Relaxed structures: GeI2 on Bi2Te3

In the stack, the two sheets are strained by up to about 3% to share a cell.

The stack (Bi14Ge7I14Te21), relaxed in r2SCAN+rVV10:
56
Lattice="11.375 0 0 -5.6875 9.8511 0 0 0 28.7778" pbc="T T F"
Te 0 0 6.953
Te 7.312 1.408 6.953
Te 3.25 2.814 6.952
Te -0.813 4.222 6.952
Te 6.5 5.629 6.952
Te 2.438 7.036 6.952
Te -1.625 8.445 6.952
Bi 4.875 0.935 8.697
Bi 0.813 2.348 8.7
Bi 8.127 3.754 8.698
Bi 4.059 5.162 8.699
Bi 0 6.567 8.703
Bi -4.062 7.973 8.699
Bi 3.249 9.381 8.699
Te 2.437 0.469 10.778
Te 9.748 1.877 10.778
Te 5.687 3.283 10.782
Te 1.623 4.689 10.771
Te -2.438 6.101 10.774
Te 4.876 7.504 10.777
Te 0.816 8.913 10.775
Bi -0.002 0.003 12.841
Bi 7.311 1.41 12.856
Bi 3.253 2.815 12.855
Bi -0.815 4.223 12.858
Bi 6.499 5.623 12.85
Bi 2.436 7.034 12.856
Bi -1.619 8.445 12.851
Te 4.87 0.949 14.611
Te 0.794 2.35 14.594
Te 8.129 3.751 14.615
Te 4.07 5.156 14.61
Te 0.003 6.569 14.617
Te -4.049 7.983 14.573
Te 3.246 9.362 14.593
I 9.253 0.662 18.327
I 1.959 2.041 18.327
I 5.993 3.452 18.295
I -1.313 4.856 18.299
I 2.737 6.279 18.305
I -0.502 9.072 18.305
I 6.794 7.665 18.353
Ge 0.307 0.17 20.043
Ge 4.369 1.582 20.03
Ge 8.436 2.98 20.029
Ge 1.122 4.394 20.033
Ge 5.189 5.799 20.035
Ge -2.123 7.206 20.038
Ge 1.932 8.611 20.031
I 6.814 1.108 21.745
I -0.502 2.518 21.742
I 3.557 3.919 21.744
I 7.62 5.333 21.743
I 0.312 6.738 21.74
I 4.373 8.145 21.742
I -2.94 9.55 21.742
